Relaxed surfaces of HfMn6Sn6 (P6/mmm)

Miller indices refer to the conventional cell with roughly a = 5.4 Å, c = 9.0 Å. A slab's termination, or an adsorbate's site, needn't be the most stable one. Unless it was free, the lattice is the bulk crystal's, which may come from another functional.

A (0001) slab (2 Hf, 12 Mn and 12 Sn atoms, net moment 2.4 μB), relaxed in r2SCAN with the first 13 atoms held:
26
Lattice="5.544 0 0 -2.772 4.8013 0 0 0 31.6764" pbc="T T F"
Hf 0 0 12.062
Sn 2.772 1.6 12.062
Sn 0 3.201 12.062
Mn 2.772 0 14.296
Mn -1.386 2.401 14.296
Mn 1.386 2.401 14.296
Sn 0 0 15.053
Sn 2.772 1.6 16.623
Sn 0 3.201 16.623
Sn 0 0 18.193
Mn 2.772 0 18.95
Mn -1.386 2.401 18.95
Mn 1.386 2.401 18.95
Sn 2.772 1.6 7.358
Sn 0 3.201 7.358
Sn 0 0 9.046
Mn 2.772 0 9.808
Mn -1.386 2.401 9.808
Mn 1.386 2.401 9.808
Hf 0 0 21.156
Sn 2.772 1.6 21.178
Sn 0 3.201 21.178
Mn 2.772 0 23.458
Mn -1.386 2.401 23.458
Mn 1.386 2.401 23.458
Sn 0 0 24.235

A (0001) slab (4 Hf, 24 Mn and 24 Sn atoms, net moment 4.6 μB), relaxed in r2SCAN:
52
Lattice="5.544 0 0 0 9.6026 0 0 0 33.2461" pbc="T T F"
Sn 0 6.419 7.454
Sn 2.772 7.985 7.454
Sn 0 0.004 8.989
Sn 2.772 4.797 8.989
Mn 2.772 0.014 9.847
Mn 1.386 2.401 9.757
Mn 4.158 2.401 9.757
Mn 0 4.787 9.847
Mn 1.386 7.202 9.874
Mn 4.158 7.202 9.874
Hf 2.772 4.816 12.048
Hf 0 9.588 12.048
Sn 2.772 1.61 12.068
Sn 0 3.191 12.068
Sn 0 6.398 12.11
Sn 2.772 8.006 12.11
Mn 2.772 0.002 14.313
Mn 1.386 2.401 14.297
Mn 4.158 2.401 14.297
Mn 0 4.799 14.313
Mn 1.386 7.202 14.333
Mn 4.158 7.202 14.333
Sn 0 0.004 15.04
Sn 2.772 4.797 15.04
Sn 2.772 1.599 16.614
Sn 0 3.202 16.614
Sn 0 6.4 16.633
Sn 2.772 8.004 16.633
Sn 2.772 4.805 18.206
Sn 0 9.598 18.206
Mn 1.386 2.401 18.913
Mn 4.158 2.401 18.913
Mn 0 4.804 18.933
Mn 1.386 7.202 18.949
Mn 4.158 7.202 18.949
Mn 2.772 9.6 18.933
Sn 2.772 1.597 21.136
Sn 0 3.205 21.136
Hf 0 0.015 21.198
Hf 2.772 4.787 21.198
Sn 0 6.412 21.178
Sn 2.772 7.992 21.178
Mn 1.386 2.401 23.372
Mn 4.158 2.401 23.372
Mn 0 4.815 23.399
Mn 2.772 9.588 23.399
Mn 1.386 7.202 23.489
Mn 4.158 7.202 23.489
Sn 2.772 4.806 24.257
Sn 0 9.598 24.257
Sn 2.772 1.618 25.792
Sn 0 3.183 25.792

A (10-11) slab (6 Hf, 36 Mn and 36 Sn atoms), relaxed in r2SCAN:
78
Lattice="5.544 0 0 0 20.6187 0 0 0 26.3301" pbc="T T F"
Sn 0 6.567 7.42
Sn 2.772 16.877 7.42
Sn 2.772 3.357 7.505
Sn 0 13.667 7.505
Mn 0 3.88 7.696
Mn 2.772 14.189 7.696
Sn 0 1.091 7.842
Sn 2.772 11.4 7.842
Mn 1.429 8.819 7.886
Mn 4.115 8.819 7.886
Mn 1.343 19.128 7.886
Mn 4.201 19.128 7.886
Hf 2.772 5.987 9.023
Hf 0 16.296 9.023
Sn 2.772 0.42 9.362
Sn 0 10.729 9.362
Mn 1.376 2.771 9.931
Mn 4.168 2.771 9.931
Mn 1.396 13.08 9.931
Mn 4.148 13.08 9.931
Mn 0 7.838 10.015
Mn 2.772 18.147 10.015
Sn 0 5.131 10.259
Sn 2.772 15.44 10.259
Sn 2.772 8.581 10.408
Sn 0 18.89 10.408
Sn 0 0.978 11.709
Sn 2.772 11.288 11.709
Sn 2.772 4.33 11.756
Sn 0 14.64 11.756
Mn 2.772 1.609 12.058
Mn 1.386 6.662 12.104
Mn 4.158 6.662 12.104
Mn 0 11.919 12.058
Mn 1.386 16.972 12.104
Mn 4.158 16.972 12.104
Sn 0 9.14 12.45
Sn 2.772 19.45 12.45
Hf 0 3.601 13.165
Hf 2.772 13.911 13.165
Sn 2.772 8.371 13.88
Sn 0 18.681 13.88
Mn 1.386 0.54 14.226
Mn 4.158 0.54 14.226
Mn 1.386 10.849 14.226
Mn 4.158 10.849 14.226
Mn 2.772 5.593 14.273
Mn 0 15.903 14.273
Sn 2.772 2.872 14.574
Sn 0 6.224 14.621
Sn 0 13.181 14.574
Sn 2.772 16.533 14.621
Sn 0 8.931 15.922
Sn 2.772 19.24 15.922
Sn 0 2.072 16.071
Sn 2.772 12.381 16.071
Mn 2.772 9.674 16.315
Mn 0 19.983 16.315
Mn 1.376 4.432 16.399
Mn 4.168 4.432 16.399
Mn 1.396 14.741 16.399
Mn 4.148 14.741 16.399
Sn 2.772 6.783 16.968
Sn 0 17.092 16.968
Hf 2.772 1.215 17.307
Hf 0 11.525 17.307
Mn 1.343 8.693 18.444
Mn 4.201 8.693 18.444
Mn 1.429 19.002 18.444
Mn 4.115 19.002 18.444
Sn 0 6.112 18.488
Sn 2.772 16.421 18.488
Mn 0 3.323 18.634
Mn 2.772 13.632 18.634
Sn 2.772 3.845 18.825
Sn 0 14.154 18.825
Sn 0 0.635 18.911
Sn 2.772 10.944 18.911

A (10-10) slab (6 Hf, 36 Mn and 36 Sn atoms), relaxed in r2SCAN with the first 26 atoms held:
78
Lattice="5.544 0 0 0 18.2461 0 0 0 27.8034" pbc="T T F"
Hf 2.772 0 12.301
Mn 0 2.235 12.301
Sn 2.772 2.992 12.301
Sn 2.772 6.131 12.301
Mn 0 6.889 12.301
Hf 2.772 9.123 12.301
Mn 0 11.358 12.301
Sn 2.772 12.115 12.301
Sn 2.772 15.254 12.301
Mn 0 16.012 12.301
Sn 0 0 13.902
Sn 0 4.562 13.902
Sn 0 9.123 13.902
Sn 0 13.685 13.902
Mn 1.386 2.235 14.702
Mn 4.158 2.235 14.702
Mn 1.386 6.889 14.702
Mn 4.158 6.889 14.702
Mn 1.386 11.358 14.702
Mn 4.158 11.358 14.702
Mn 1.386 16.012 14.702
Mn 4.158 16.012 14.702
Sn 2.772 0 15.502
Sn 2.772 4.562 15.502
Sn 2.772 9.123 15.502
Sn 2.772 13.685 15.502
Sn 0 2.935 7.313
Sn 0 6.188 7.313
Sn 0 12.058 7.313
Sn 0 15.311 7.313
Mn 2.772 2.123 7.368
Mn 2.772 7 7.368
Mn 2.772 11.246 7.368
Mn 2.772 16.123 7.368
Hf 0 0 7.882
Hf 0 9.123 7.882
Sn 2.772 4.562 8.856
Sn 2.772 13.685 8.856
Sn 2.772 0 9.059
Sn 2.772 9.123 9.059
Mn 1.367 2.223 9.848
Mn 4.177 2.223 9.848
Mn 1.367 6.9 9.848
Mn 4.177 6.9 9.848
Mn 1.367 11.346 9.848
Mn 4.177 11.346 9.848
Mn 1.367 16.023 9.848
Mn 4.177 16.023 9.848
Sn 0 4.562 10.561
Sn 0 13.685 10.561
Sn 0 0 10.805
Sn 0 9.123 10.805
Hf 0 0 17.074
Mn 2.772 2.237 17.11
Sn 0 3.02 17.083
Sn 0 6.103 17.083
Mn 2.772 6.886 17.11
Hf 0 9.123 17.074
Mn 2.772 11.361 17.11
Sn 0 12.143 17.083
Sn 0 15.226 17.083
Mn 2.772 16.009 17.11
Sn 2.772 0 18.855
Sn 2.772 4.562 18.88
Sn 2.772 9.123 18.855
Sn 2.772 13.685 18.88
Mn 1.324 2.263 19.474
Mn 4.22 2.263 19.474
Mn 1.324 6.86 19.474
Mn 4.22 6.86 19.474
Mn 1.324 11.386 19.474
Mn 4.22 11.386 19.474
Mn 1.324 15.983 19.474
Mn 4.22 15.983 19.474
Sn 0 0 20.368
Sn 0 9.123 20.368
Sn 0 4.562 20.47
Sn 0 13.685 20.47

A (20-21) slab (6 Hf, 36 Mn and 36 Sn atoms), relaxed in r2SCAN with the first 32 atoms held:
78
Lattice="5.544 0 0 2.772 18.8673 0 0 0 29.304" pbc="T T F"
Sn 2.772 8.415 12.131
Sn 5.544 14.752 12.143
Mn 1.386 6.051 12.336
Mn 4.158 6.051 12.336
Mn 2.772 15.484 12.336
Sn 5.544 3.597 12.518
Hf 5.544 17.645 12.905
Sn 2.772 12.827 13.291
Mn 5.544 0.939 13.473
Mn 4.158 10.373 13.473
Mn 6.93 10.373 13.473
Sn 2.772 1.672 13.666
Sn 5.544 8.008 13.678
Sn 2.772 4.708 14.465
Sn 2.772 17.238 14.452
Mn 5.544 5.44 14.658
Mn 4.158 14.874 14.658
Mn 6.93 14.874 14.658
Sn 5.544 12.42 14.839
Hf 2.772 7.601 15.226
Sn 5.544 2.782 15.613
Mn 1.386 0.328 15.795
Mn 4.158 0.328 15.795
Mn 5.544 9.762 15.795
Sn 2.772 10.494 15.988
Sn 5.544 16.831 16
Sn 5.544 7.194 16.774
Sn 2.772 13.53 16.786
Mn 1.386 4.829 16.979
Mn 4.158 4.829 16.979
Mn 5.544 14.263 16.979
Sn 2.772 2.375 17.161
Sn 2.772 16.403 7.421
Mn 5.544 16.642 7.577
Sn 5.544 13.969 8.335
Hf 5.544 0.18 8.695
Mn 2.772 2.157 8.746
Sn 5.544 3.06 8.891
Mn 4.201 11.486 8.906
Mn 6.887 11.486 8.906
Sn 2.772 9.198 8.951
Sn 5.544 18.481 9.684
Sn 5.544 5.973 9.806
Mn 2.772 6.714 9.939
Sn 2.772 13.662 9.991
Mn 4.157 16.101 9.964
Mn 6.931 16.101 9.964
Hf 5.544 8.894 10.621
Sn 2.772 4.055 10.845
Mn 1.368 1.546 11.115
Mn 4.176 1.546 11.115
Mn 2.772 10.998 11.203
Sn 5.544 11.787 11.402
Sn 2.772 18.019 11.442
Hf 2.772 16.437 17.524
Mn 1.398 9.133 18.14
Mn 4.146 9.133 18.14
Sn 5.544 11.551 18.111
Mn 5.544 18.575 18.138
Sn 5.544 0.464 18.3
Sn 2.772 6.755 18.392
Sn 5.544 3.357 19.04
Mn 2.772 4.177 19.253
Mn 4.099 13.632 19.277
Mn 6.989 13.632 19.277
Sn 5.544 15.989 19.265
Hf 5.544 6.184 19.806
Sn 2.772 11.164 19.768
Sn 2.772 1.554 20.454
Mn 4.099 18.045 20.464
Mn 6.989 18.045 20.464
Mn 2.772 8.528 20.588
Sn 5.544 9.109 20.639
Sn 2.772 15.616 20.697
Sn 2.772 6.016 21.506
Mn 1.336 3.737 21.556
Mn 4.208 3.737 21.556
Sn 5.544 1.238 21.965
